Relaxed surfaces of Pt4ZnSi3Ga4 (R3m)

Miller indices refer to the conventional cell with roughly a = 4.1 Å, c = 40.2 Å. A slab's termination, or an adsorbate's site, needn't be the most stable one. Unless it was free, the lattice is the bulk crystal's, which may come from another functional.

A (0001) slab (4 Ga, 4 Pt, 3 Si and 1 Zn atoms), relaxed in r2SCAN with the first 5 atoms held:
12
Lattice="4.0779 0 0 -2.0389 3.5315 0 0 0 26.5312" pbc="T T F"
Ga 0 2.354 10.614
Pt 2.039 1.177 11.634
Ga 0 0 12.632
Ga 2.039 1.177 14.204
Pt 0 0 15.315
Si 0 0 7.397
Pt 0 2.354 7.996
Ga 2.039 1.177 9.05
Si 0 2.354 15.843
Si 0 0 17.815
Pt 0 2.354 18.249
Zn 2.039 1.177 19.092

A (0001) slab (4 Ga, 4 Pt, 3 Si and 1 Zn atoms), relaxed in r2SCAN with the first 6 atoms held:
12
Lattice="4.0779 0 0 -2.0389 3.5315 0 0 0 26.5616" pbc="T T F"
Si 0 2.354 10.657
Pt 2.039 1.177 11.313
Zn 0 0 12.327
Si 2.039 1.177 13.929
Pt 0 0 14.824
Ga 0 2.354 15.858
Ga 0 0 7.274
Pt 0 2.354 8.233
Si 2.039 1.177 8.885
Ga 0 0 17.429
Pt 0 2.354 18.424
Ga 2.039 1.177 19.32

A (10-17) slab (16 Ga, 16 Pt, 12 Si and 4 Zn atoms), relaxed in r2SCAN with the first 18 atoms held:
48
Lattice="4.0779 0 0 -2.0389 16.1705 0 0 0 26.6754" pbc="T T F"
Ga 0 8.482 11.146
Pt 0 3.301 11.478
Si 2.039 14.685 11.576
Ga 2.039 4.79 11.964
Pt 0 15.85 12.255
Ga 0 11.034 12.371
Zn 0 1.152 12.751
Pt 2.039 12.59 12.817
Ga 2.039 7.345 13.187
Si 0 13.767 13.488
Pt 0 8.823 13.68
Si 0 3.73 13.96
Ga 2.039 10.282 14.184
Pt 2.039 5.1 14.517
Si 2.039 0.315 14.615
Ga 0 6.59 15.003
Pt 0 1.479 15.293
Ga 2.039 12.834 15.409
Ga 2.036 3.595 7.154
Pt -0.002 5.022 7.655
Si -0.003 0.116 8.139
Ga 2.037 6.434 8.114
Pt 2.037 1.409 8.499
Si -0.002 12.816 8.695
Ga -0.001 2.854 8.989
Pt 2.037 14.027 9.164
Ga 2.037 9.257 9.297
Pt -0.002 10.71 9.814
Zn -0.001 15.406 9.752
Ga 0 5.529 10.122
Si 2.038 11.939 10.442
Pt 2.038 7.017 10.62
Si 2.039 1.945 10.911
Zn 2.039 2.936 15.731
Pt 0 14.399 15.786
Ga 0.001 9.289 16.238
Si 2.039 15.497 16.474
Pt 2.041 10.694 16.756
Si 2.037 5.494 17.058
Ga 0.002 12.106 17.428
Pt -0.001 6.905 17.454
Si -0.003 2.025 17.69
Ga 2.039 8.346 17.797
Pt 2.035 3.193 18.25
Ga -0.001 14.446 18.53
Zn -0.002 4.648 18.564
Pt 2.039 16.032 18.781
Si 2.04 1.042 19.321

A (1 0 -1 10) slab (16 Ga, 16 Pt, 12 Si and 4 Zn atoms), relaxed in r2SCAN with the first 18 atoms held:
48
Lattice="4.0779 0 0 0 18.2252 0 0 0 25.5618" pbc="T T F"
Si 0 6.415 11.021
Ga 2.039 15.39 11.138
Pt 0 16.929 11.377
Pt 2.039 7.676 11.496
Ga 2.039 0.226 11.631
Zn 0 9.211 11.74
Ga 2.039 2.947 12.413
Si 0 11.955 12.502
Pt 0 4.555 12.595
Pt 2.039 13.398 12.823
Si 2.039 5.828 13.06
Ga 0 14.948 13.054
Si 2.039 8.696 13.717
Ga 0 17.671 13.834
Pt 2.039 0.985 14.074
Pt 0 9.957 14.192
Ga 0 2.507 14.327
Zn 2.039 11.492 14.436
Si 0 7.382 7.44
Pt 2.039 8.754 7.619
Ga 0 10.224 7.766
Ga 0 13.127 8.442
Si 2.039 4.05 8.489
Pt 0 5.308 8.768
Pt 2.039 14.578 8.758
Ga 0 16.077 8.931
Zn 2.039 6.757 9.12
Ga 0 0.644 9.596
Si 2.039 9.683 9.85
Pt 2.039 2.161 9.946
Pt 0 11.164 10.155
Si 0 3.478 10.376
Ga 2.039 12.634 10.399
Ga 0 5.288 15.093
Pt 2.039 6.86 15.239
Si 2.039 14.205 15.302
Pt 0 15.644 15.444
Ga 2.039 17.144 15.633
Si 0 8.067 15.747
Ga 2.039 1.999 16.453
Si 0 10.89 16.483
Pt 0 3.427 16.726
Pt 2.039 12.138 16.855
Zn 0 13.62 16.933
Ga 2.039 4.894 17.228
Pt 0 8.959 17.939
Ga 2.039 7.375 17.956
Si 2.039 10.226 18.301
